Relaxed structures: amorphous Zr0.9Ge0.1O2 on GaN

The learned potential PET-MAD made the insulator by melting and quenching. DFT then relaxed each cell, the stacks only partly.

A periodic stack with two interfaces, and hydrogen caps where the channel is cut (Ga120Ge4H18N120O81Zr32), relaxed in r2SCAN:
375
Lattice="9.5674 5.5237 0 -9.5674 5.5237 0 0 0 44.5464" pbc="T T T"
Ga -4.751 2.814 0.047
Ga 1.584 2.833 0.033
Ga -0.004 5.586 0.012
Ga 1.609 8.341 0.003
Ga 0.021 0.061 0.083
Ga 6.39 5.549 0.051
Ga 3.203 5.556 0.057
N -3.16 1.879 0.636
N -0.007 1.905 0.649
N 3.177 1.884 0.616
N -1.592 4.635 0.617
N 8 4.626 0.63
N -7.937 4.659 0.645
N -3.182 7.444 0.553
N -0.004 7.44 0.612
N 3.204 7.412 0.628
N 4.779 4.608 0.661
N -4.756 4.656 0.661
N 1.597 4.659 0.675
Ga -3.185 7.381 2.547
Ga -3.18 1.849 2.588
Ga 3.19 1.847 2.579
Ga -0.006 1.855 2.598
Ga -7.963 4.611 2.592
Ga -4.779 4.614 2.593
Ga -1.596 4.603 2.572
Ga 1.593 4.611 2.605
Ga 4.781 4.596 2.598
Ga -0.005 7.379 2.569
Ga 3.189 7.372 2.592
Ga -1.591 10.119 2.581
N 0 0 3.237
N -4.784 2.762 3.237
N -1.595 2.762 3.237
N 1.595 2.762 3.237
N 4.784 2.762 3.237
N -6.378 5.524 3.237
N -3.189 5.524 3.237
N 0 5.524 3.237
N 3.189 5.524 3.237
N 6.378 5.524 3.237
N -1.595 8.286 3.237
N 1.595 8.286 3.237
Ga 0 0 5.194
Ga -4.784 2.762 5.194
Ga -1.595 2.762 5.194
Ga 1.595 2.762 5.194
Ga 4.784 2.762 5.194
Ga -6.378 5.524 5.194
Ga -3.189 5.524 5.194
Ga 0 5.524 5.194
Ga 3.189 5.524 5.194
Ga 6.378 5.524 5.194
Ga -1.595 8.286 5.194
Ga 1.595 8.286 5.194
N -3.189 1.841 5.835
N 0 1.841 5.835
N 3.189 1.841 5.835
N -7.973 4.603 5.835
N -4.784 4.603 5.835
N -1.595 4.603 5.835
N 1.595 4.603 5.835
N 4.784 4.603 5.835
N 7.973 4.603 5.835
N -3.189 7.365 5.835
N 0 7.365 5.835
N 3.189 7.365 5.835
Ga -3.189 1.841 7.792
Ga 0 1.841 7.792
Ga 3.189 1.841 7.792
Ga -7.973 4.603 7.792
Ga -4.784 4.603 7.792
Ga -1.595 4.603 7.792
Ga 1.595 4.603 7.792
Ga 4.784 4.603 7.792
Ga 7.973 4.603 7.792
Ga -3.189 7.365 7.792
Ga 0 7.365 7.792
Ga 3.189 7.365 7.792
N 0 0 8.432
N -4.784 2.762 8.432
N -1.595 2.762 8.432
N 1.595 2.762 8.432
N 4.784 2.762 8.432
N -6.378 5.524 8.432
N -3.189 5.524 8.432
N 0 5.524 8.432
N 3.189 5.524 8.432
N 6.378 5.524 8.432
N -1.595 8.286 8.432
N 1.595 8.286 8.432
Ga 0 0 10.389
Ga -4.784 2.762 10.389
Ga -1.595 2.762 10.389
Ga 1.595 2.762 10.389
Ga 4.784 2.762 10.389
Ga -6.378 5.524 10.389
Ga -3.189 5.524 10.389
Ga 0 5.524 10.389
Ga 3.189 5.524 10.389
Ga 6.378 5.524 10.389
Ga -1.595 8.286 10.389
Ga 1.595 8.286 10.389
N -3.189 1.841 11.029
N 0 1.841 11.029
N 3.189 1.841 11.029
N -7.973 4.603 11.029
N -4.784 4.603 11.029
N -1.595 4.603 11.029
N 1.595 4.603 11.029
N 4.784 4.603 11.029
N 7.973 4.603 11.029
N -3.189 7.365 11.029
N 0 7.365 11.029
N 3.189 7.365 11.029
H -3.189 1.841 12.049
H 0 1.841 12.049
H 3.189 1.841 12.049
H -7.973 4.603 12.049
H -1.595 4.603 12.049
H 4.784 4.603 12.049
H -3.189 7.365 12.049
H 0 7.365 12.049
H 3.189 7.365 12.049
H -3.189 1.841 16.009
H 0 1.841 16.009
H 3.189 1.841 16.009
H -7.973 4.603 16.009
H -1.595 4.603 16.009
H 4.784 4.603 16.009
H -3.189 7.365 16.009
H 0 7.365 16.009
H 3.189 7.365 16.009
N -3.189 1.841 17.029
N 0 1.841 17.029
N 3.189 1.841 17.029
N -7.973 4.603 17.029
N -4.784 4.603 17.029
N -1.595 4.603 17.029
N 1.595 4.603 17.029
N 4.784 4.603 17.029
N 7.973 4.603 17.029
N -3.189 7.365 17.029
N 0 7.365 17.029
N 3.189 7.365 17.029
Ga 0 0 17.669
Ga -4.784 2.762 17.669
Ga -1.595 2.762 17.669
Ga 1.595 2.762 17.669
Ga 4.784 2.762 17.669
Ga -6.378 5.524 17.669
Ga -3.189 5.524 17.669
Ga 0 5.524 17.669
Ga 3.189 5.524 17.669
Ga 6.378 5.524 17.669
Ga -1.595 8.286 17.669
Ga 1.595 8.286 17.669
N 0 0 19.626
N -4.784 2.762 19.626
N -1.595 2.762 19.626
N 1.595 2.762 19.626
N 4.784 2.762 19.626
N -6.378 5.524 19.626
N -3.189 5.524 19.626
N 0 5.524 19.626
N 3.189 5.524 19.626
N 6.378 5.524 19.626
N -1.595 8.286 19.626
N 1.595 8.286 19.626
Ga -3.189 1.841 20.266
Ga 0 1.841 20.266
Ga 3.189 1.841 20.266
Ga -7.973 4.603 20.266
Ga -4.784 4.603 20.266
Ga -1.595 4.603 20.266
Ga 1.595 4.603 20.266
Ga 4.784 4.603 20.266
Ga 7.973 4.603 20.266
Ga -3.189 7.365 20.266
Ga 0 7.365 20.266
Ga 3.189 7.365 20.266
N -3.189 1.841 22.223
N 0 1.841 22.223
N 3.189 1.841 22.223
N -7.973 4.603 22.223
N -4.784 4.603 22.223
N -1.595 4.603 22.223
N 1.595 4.603 22.223
N 4.784 4.603 22.223
N 7.973 4.603 22.223
N -3.189 7.365 22.223
N 0 7.365 22.223
N 3.189 7.365 22.223
Ga 0 0 22.863
Ga -4.784 2.762 22.863
Ga -1.595 2.762 22.863
Ga 1.595 2.762 22.863
Ga 4.784 2.762 22.863
Ga -6.378 5.524 22.863
Ga -3.189 5.524 22.863
Ga 0 5.524 22.863
Ga 3.189 5.524 22.863
Ga 6.378 5.524 22.863
Ga -1.595 8.286 22.863
Ga 1.595 8.286 22.863
N 0 0 24.82
N -4.784 2.762 24.82
N -1.595 2.762 24.82
N 1.595 2.762 24.82
N 4.784 2.762 24.82
N -6.378 5.524 24.82
N -3.189 5.524 24.82
N 0 5.524 24.82
N 3.189 5.524 24.82
N 6.378 5.524 24.82
N -1.595 8.286 24.82
N 1.595 8.286 24.82
Ga -4.788 4.592 25.447
Ga 0.002 1.833 25.496
Ga 3.18 1.851 25.481
Ga -1.591 4.592 25.458
Ga 1.596 4.6 25.468
Ga 4.783 4.601 25.497
Ga -3.191 7.361 25.457
Ga -0.012 7.362 25.457
Ga 3.193 7.364 25.456
Ga 6.39 7.351 25.481
Ga -1.594 10.125 25.503
Ga 1.587 10.124 25.458
N 0.006 1.782 27.442
N -4.816 4.542 27.401
N -1.595 4.553 27.398
N 1.59 4.589 27.417
N -3.218 7.307 27.393
N -0.043 7.333 27.404
N 3.194 7.346 27.399
N 6.404 7.286 27.427
N 1.587 10.082 27.404
N 3.151 1.836 27.461
N 4.759 4.561 27.486
N -1.6 10.08 27.478
Ga -3.215 5.447 27.979
Ga -6.401 5.494 27.968
Ga -0.01 5.487 28.012
Ga 1.57 8.23 27.979
Ga 4.813 8.218 28.042
Ga -1.586 2.705 28.102
Ga 1.538 2.763 28.149
Ga 3.154 5.519 28.067
Ga -4.788 8.222 28.067
Ga -1.637 8.233 28.093
Ga 0.004 11.001 28.146
Ga 6.383 5.457 28.15
O -3.266 5.191 29.813
O 5.127 7.963 29.845
O 1.435 8.123 29.829
O -1.446 2.768 29.907
O 1.327 3.023 29.947
O -6.449 5.52 29.874
O -0.023 5.564 29.898
O 3.059 5.863 29.909
O -4.673 7.892 29.939
O -1.921 7.994 29.912
O 0.24 10.748 29.94
O 6.208 5.152 30.008
Zr -1.744 6.066 30.919
Ge -5.6 6.725 30.859
Zr 1.605 9.841 30.999
Zr 4.737 6.23 31.067
Zr -0.122 3.312 31.224
Zr 1.55 6.615 31.236
Zr -3.976 3.803 31.396
Zr -3.133 8.984 31.43
O 3.524 8.915 31.577
O 4.554 4.318 31.786
O 2.894 1.986 31.93
O -4.475 5.877 31.933
O -2.042 4.315 31.966
O -1.959 7.434 32.347
O 5.945 7.404 32.308
O -0.4 1.662 32.413
O 0.065 5.739 32.361
O 1.171 8.228 32.462
O 3.133 6.451 32.557
O 7.087 4.743 32.812
O -7.648 5.166 32.783
O 1.43 3.401 33.275
Zr 3.428 3.536 33.294
O -4.144 8.124 33.428
Zr 7.471 6.67 33.463
Zr 3.046 8.491 33.541
Zr 1.326 1.311 33.635
O -4.793 4.074 33.687
Zr -0.828 6.698 33.982
Zr -4.643 6.127 34.127
O -2.621 5.87 34.5
O -6.398 7.212 34.52
O -1.111 8.65 34.543
O -0.199 0.389 34.768
O 4.368 4.585 34.815
O -2.013 2.551 34.935
Zr -3.035 9.281 34.888
O 6.638 5.785 35.214
O 2.274 9.595 35.209
O 3.638 7.37 35.407
O -0.52 5.026 35.458
O 0.677 7.3 35.573
Zr -2.578 4.22 35.943
Zr 0.248 9.626 35.884
Ge 3.908 5.767 36.005
O -4.582 5.275 36.056
O -3.697 7.958 36.275
Ge 0.695 5.776 36.431
O 2.288 5.003 36.493
Zr -1.524 1.108 36.638
O -1.711 9.733 36.769
Zr -6.026 3.708 36.87
O -4.034 3.005 37.099
O 0.256 0.352 37.231
O -1.23 3.041 37.318
O 4.595 5.32 37.562
O 1.369 9.227 37.621
O -2.517 5.269 37.708
Zr -4.179 6.556 37.789
O -6.041 5.407 38.121
O 1.773 2.289 38.18
Zr 6.367 4.001 38.221
O 0.435 5.857 38.183
O 4.521 2.852 38.316
O 6.905 6.149 38.282
Zr 2.878 3.84 38.428
O 3.353 7.783 38.359
O -2.604 7.62 38.721
Zr -7.951 5.89 38.794
Zr 5.485 7.536 38.915
Zr -1.139 4.258 38.96
Zr 1.236 7.749 39.048
O -2.334 2.89 39.868
O -0.461 8.214 40.098
O 0.034 0.257 40.224
O -4.725 3.641 40.285
O 0.357 3.692 40.333
O 6.316 3.959 40.286
O 3.16 4.226 40.329
O 1.936 9.365 40.263
O -1.93 5.455 40.414
O -4.415 6.712 40.438
O 4.71 6.594 40.559
O 1.975 6.718 40.596
O 2.27 1.399 40.695
Zr -2.423 7.416 40.803
Zr 3.404 8.168 41.342
Zr 0.175 1.901 41.498
Zr 4.926 4.805 41.529
Zr 0.236 9.553 41.543
Zr -3.096 3.965 41.573
Zr 1.532 4.932 41.623
Ge -5.752 6.898 41.574
O 4.523 2.789 42.549
O -1.403 8.462 42.502
O -1.567 2.799 42.565
O -4.659 2.963 42.749
O 1.411 2.996 42.726
O 3.222 5.504 42.746
O -6.067 5.601 42.697
O -3.068 5.648 42.682
O 1.719 8.612 42.702
O 0.088 0.204 42.777
O 6.214 5.37 42.821
O 0.177 5.669 42.76
Ga -1.576 8.347 44.392
Ga -1.583 2.802 44.476
Ga 4.751 2.796 44.483
Ga -6.338 5.564 44.517
Ga -3.177 5.587 44.513

A periodic stack with two interfaces, and hydrogen caps where the channel is cut (Ga120Ge4H18N120O81Zr32), relaxed in r2SCAN:
375
Lattice="9.5674 5.5237 0 -9.5674 5.5237 0 0 0 45.5373" pbc="T T T"
Ga 3.16 5.55 0.037
Ga -6.377 5.57 0.01
Ga -1.566 8.283 0.011
Ga 4.796 2.815 0.06
Ga 1.634 8.349 0.119
N -3.177 1.846 0.594
N 0.006 1.855 0.638
N 3.194 1.881 0.631
N -4.787 4.627 0.636
N -1.629 4.618 0.571
N 1.568 4.615 0.638
N 7.948 4.602 0.623
N -3.175 7.39 0.638
N 0.037 7.356 0.632
N 4.773 4.644 0.672
N -7.972 4.683 0.691
N 3.204 7.386 0.671
Ga -3.185 1.842 2.566
Ga 0.002 1.843 2.579
Ga 3.184 1.847 2.586
Ga -7.974 4.623 2.615
Ga -4.783 4.607 2.584
Ga -1.601 4.604 2.556
Ga 1.588 4.604 2.583
Ga 4.786 4.612 2.604
Ga 7.967 4.604 2.579
Ga -3.186 7.367 2.591
Ga 0.005 7.357 2.59
Ga 3.196 7.366 2.607
N 0 0 3.237
N -4.784 2.762 3.237
N -1.595 2.762 3.237
N 1.595 2.762 3.237
N 4.784 2.762 3.237
N -6.378 5.524 3.237
N -3.189 5.524 3.237
N 0 5.524 3.237
N 3.189 5.524 3.237
N 6.378 5.524 3.237
N -1.595 8.286 3.237
N 1.595 8.286 3.237
Ga 0 0 5.194
Ga -4.784 2.762 5.194
Ga -1.595 2.762 5.194
Ga 1.595 2.762 5.194
Ga 4.784 2.762 5.194
Ga -6.378 5.524 5.194
Ga -3.189 5.524 5.194
Ga 0 5.524 5.194
Ga 3.189 5.524 5.194
Ga 6.378 5.524 5.194
Ga -1.595 8.286 5.194
Ga 1.595 8.286 5.194
N -3.189 1.841 5.835
N 0 1.841 5.835
N 3.189 1.841 5.835
N -7.973 4.603 5.835
N -4.784 4.603 5.835
N -1.595 4.603 5.835
N 1.595 4.603 5.835
N 4.784 4.603 5.835
N 7.973 4.603 5.835
N -3.189 7.365 5.835
N 0 7.365 5.835
N 3.189 7.365 5.835
Ga -3.189 1.841 7.791
Ga 0 1.841 7.791
Ga 3.189 1.841 7.791
Ga -7.973 4.603 7.791
Ga -4.784 4.603 7.791
Ga -1.595 4.603 7.791
Ga 1.595 4.603 7.791
Ga 4.784 4.603 7.791
Ga 7.973 4.603 7.791
Ga -3.189 7.365 7.791
Ga 0 7.365 7.791
Ga 3.189 7.365 7.791
N 0 0 8.432
N -4.784 2.762 8.432
N -1.595 2.762 8.432
N 1.595 2.762 8.432
N 4.784 2.762 8.432
N -6.378 5.524 8.432
N -3.189 5.524 8.432
N 0 5.524 8.432
N 3.189 5.524 8.432
N 6.378 5.524 8.432
N -1.595 8.286 8.432
N 1.595 8.286 8.432
Ga 0 0 10.389
Ga -4.784 2.762 10.389
Ga -1.595 2.762 10.389
Ga 1.595 2.762 10.389
Ga 4.784 2.762 10.389
Ga -6.378 5.524 10.389
Ga -3.189 5.524 10.389
Ga 0 5.524 10.389
Ga 3.189 5.524 10.389
Ga 6.378 5.524 10.389
Ga -1.595 8.286 10.389
Ga 1.595 8.286 10.389
N -3.189 1.841 11.029
N 0 1.841 11.029
N 3.189 1.841 11.029
N -7.973 4.603 11.029
N -4.784 4.603 11.029
N -1.595 4.603 11.029
N 1.595 4.603 11.029
N 4.784 4.603 11.029
N 7.973 4.603 11.029
N -3.189 7.365 11.029
N 0 7.365 11.029
N 3.189 7.365 11.029
H -3.189 1.841 12.049
H 0 1.841 12.049
H 3.189 1.841 12.049
H -7.973 4.603 12.049
H -1.595 4.603 12.049
H 4.784 4.603 12.049
H -3.189 7.365 12.049
H 0 7.365 12.049
H 3.189 7.365 12.049
H -3.189 1.841 16.009
H 0 1.841 16.009
H 3.189 1.841 16.009
H -7.973 4.603 16.009
H -1.595 4.603 16.009
H 4.784 4.603 16.009
H -3.189 7.365 16.009
H 0 7.365 16.009
H 3.189 7.365 16.009
N -3.189 1.841 17.029
N 0 1.841 17.029
N 3.189 1.841 17.029
N -7.973 4.603 17.029
N -4.784 4.603 17.029
N -1.595 4.603 17.029
N 1.595 4.603 17.029
N 4.784 4.603 17.029
N 7.973 4.603 17.029
N -3.189 7.365 17.029
N 0 7.365 17.029
N 3.189 7.365 17.029
Ga 0 0 17.669
Ga -4.784 2.762 17.669
Ga -1.595 2.762 17.669
Ga 1.595 2.762 17.669
Ga 4.784 2.762 17.669
Ga -6.378 5.524 17.669
Ga -3.189 5.524 17.669
Ga 0 5.524 17.669
Ga 3.189 5.524 17.669
Ga 6.378 5.524 17.669
Ga -1.595 8.286 17.669
Ga 1.595 8.286 17.669
N 0 0 19.626
N -4.784 2.762 19.626
N -1.595 2.762 19.626
N 1.595 2.762 19.626
N 4.784 2.762 19.626
N -6.378 5.524 19.626
N -3.189 5.524 19.626
N 0 5.524 19.626
N 3.189 5.524 19.626
N 6.378 5.524 19.626
N -1.595 8.286 19.626
N 1.595 8.286 19.626
Ga -3.189 1.841 20.266
Ga 0 1.841 20.266
Ga 3.189 1.841 20.266
Ga -7.973 4.603 20.266
Ga -4.784 4.603 20.266
Ga -1.595 4.603 20.266
Ga 1.595 4.603 20.266
Ga 4.784 4.603 20.266
Ga 7.973 4.603 20.266
Ga -3.189 7.365 20.266
Ga 0 7.365 20.266
Ga 3.189 7.365 20.266
N -3.189 1.841 22.223
N 0 1.841 22.223
N 3.189 1.841 22.223
N -7.973 4.603 22.223
N -4.784 4.603 22.223
N -1.595 4.603 22.223
N 1.595 4.603 22.223
N 4.784 4.603 22.223
N 7.973 4.603 22.223
N -3.189 7.365 22.223
N 0 7.365 22.223
N 3.189 7.365 22.223
Ga 0 0 22.863
Ga -4.784 2.762 22.863
Ga -1.595 2.762 22.863
Ga 1.595 2.762 22.863
Ga 4.784 2.762 22.863
Ga -6.378 5.524 22.863
Ga -3.189 5.524 22.863
Ga 0 5.524 22.863
Ga 3.189 5.524 22.863
Ga 6.378 5.524 22.863
Ga -1.595 8.286 22.863
Ga 1.595 8.286 22.863
N 0 0 24.82
N -4.784 2.762 24.82
N -1.595 2.762 24.82
N 1.595 2.762 24.82
N 4.784 2.762 24.82
N -6.378 5.524 24.82
N -3.189 5.524 24.82
N 0 5.524 24.82
N 3.189 5.524 24.82
N 6.378 5.524 24.82
N -1.595 8.286 24.82
N 1.595 8.286 24.82
Ga -0.016 1.828 25.427
Ga -4.77 4.59 25.443
Ga 1.59 4.625 25.433
Ga -6.352 7.366 25.435
Ga -1.599 4.603 25.462
Ga 4.797 4.602 25.524
Ga -3.178 7.368 25.499
Ga -0.012 7.372 25.494
Ga 3.186 7.368 25.475
Ga 6.373 7.352 25.477
Ga -1.6 10.114 25.515
Ga 1.58 10.12 25.451
N 0 1.819 27.396
N -4.767 4.565 27.364
N -1.605 4.58 27.396
N 1.572 4.601 27.403
N 3.17 7.345 27.42
N 6.38 7.328 27.411
N -6.346 7.375 27.42
N 1.56 10.113 27.38
N 4.811 4.587 27.504
N -3.165 7.352 27.452
N -0.021 7.355 27.45
N -1.589 10.086 27.481
Ga 1.599 2.75 27.738
Ga -6.375 5.48 27.906
Ga -1.614 2.74 28.009
Ga -3.201 5.501 28.045
Ga -0.034 5.506 28.061
Ga 3.198 5.506 28.073
Ga 1.592 8.279 28.051
Ga 4.784 8.257 28.058
Ga -0.009 11.029 28.095
Ga 6.411 5.529 28.206
Ga -4.738 8.263 28.193
Ga -1.603 8.259 28.205
O -6.389 5.339 29.684
O -1.52 2.708 29.842
O 2.846 5.421 29.833
O 4.766 8.012 29.85
O 0.064 0.19 29.939
O -3.267 5.329 29.877
O -0.283 5.579 29.89
O 1.34 8.395 29.889
O 6.741 5.505 30.003
O -4.52 8.021 29.988
O -1.565 8.158 30.171
Zr -1.766 4.346 31.043
Zr 0.056 7.333 31.031
Zr -7.929 4.938 31.085
Zr -4.922 5.729 31.213
Zr -1.542 0.977 31.304
Ge 3.044 4.878 31.453
Zr -3.368 8.886 31.507
Zr 4.43 7.916 31.726
O -6.766 6.544 31.772
O 1.873 3.729 31.932
O -6.224 4.075 31.877
O 4.685 4.548 31.913
O -3.661 4.13 32.065
O 2.85 6.523 32.264
O 0.576 8.843 32.325
O -1.436 2.87 32.389
O 7.541 4.865 32.366
O -0.724 5.623 32.396
O -3.888 7.043 32.357
O 0.404 0.489 32.562
O 6.05 6.979 32.645
Zr 1.805 2.106 33.257
O -3.27 8.903 33.831
Zr -3.157 3.224 33.986
Ge -0.225 4.834 33.974
O 4.294 8.328 34.037
O 3.486 2.498 34.107
Zr 0.559 9.969 34.051
Zr 6.46 5.37 34.155
O 0.531 3.306 34.252
O 0.91 6.048 34.444
Zr 2.728 6.813 34.402
O -4.368 5.308 34.546
Zr -4.317 7.402 34.531
O -7.444 5.653 34.642
O 4.371 5.572 34.756
O -1.776 4.679 34.859
O 1.924 8.646 34.903
O -2.306 1.614 34.962
O -1.093 10.028 35.042
Zr -5.996 4.389 35.417
O -3.86 3.306 36.129
O 6.388 5.059 36.366
O -3.032 7.066 36.364
O 4.453 3.035 36.466
O 2.7 6.577 36.498
Zr -2.971 4.991 36.733
Zr 4.313 5.097 36.808
O 0.139 8.253 36.932
O -5.131 5.681 37.04
Zr -2.53 1.684 37.069
Zr -1.438 9.53 37.094
O -0.812 0.506 37.343
Ge 1.773 7.848 37.358
O 2.897 9.227 37.395
Ge -4.348 7.483 37.649
O -1.843 3.597 37.757
O 5.198 6.592 37.907
O -3.088 8.573 38.434
O 3.449 4.598 38.605
O -3.346 5.377 38.799
O 1.017 2.418 38.894
O 1.687 7.098 38.944
Zr -5.817 5.025 39.022
O -5.531 7.231 38.993
O -0.922 9.754 39.049
O -2.246 1.613 39.195
Zr 0.013 0.757 39.315
O -7.73 5.401 39.431
O -4.666 3.248 39.602
Zr 2.621 3.232 39.67
Zr -2.603 3.704 39.758
Zr 5.244 6.708 39.952
Zr -2.331 8.981 40.302
O 5.875 4.865 40.836
Zr 1.626 6.669 40.779
O 1.369 4.565 40.976
O -5.433 5.283 41.208
O 3.631 6.302 41.179
O -0.274 1.807 41.271
O -1.556 4.602 41.285
O -0.377 7.433 41.307
O -3.168 2.094 41.4
O -3.147 7.401 41.414
O 1.92 8.628 41.444
O 3.693 2.994 41.474
O -1.126 10.243 41.466
Zr 0.19 3.502 42.403
Zr 7.717 6.473 42.448
Zr -4.945 6.907 42.392
Zr -1.689 6.269 42.47
Zr -6.129 3.858 42.626
Zr 4.456 4.708 42.585
Zr 0.138 9.121 42.643
O -1.387 2.554 43.639
O -0.223 5.304 43.604
O 6.201 5.499 43.606
O -3.351 5.916 43.627
O -4.886 2.899 43.706
O 1.481 2.867 43.675
O -6.182 5.655 43.673
O -1.23 8.043 43.714
O -0.248 10.877 43.712
O 4.81 2.974 43.754
O 3.168 5.496 43.754
O 1.77 8.794 43.875
Ga -0.011 0.02 45.531
Ga -4.779 2.774 45.524
Ga -1.576 2.759 45.49
Ga 1.595 2.781 45.495
Ga -0.002 5.515 45.479
Ga 6.349 5.521 45.498
Ga -3.235 5.563 45.488
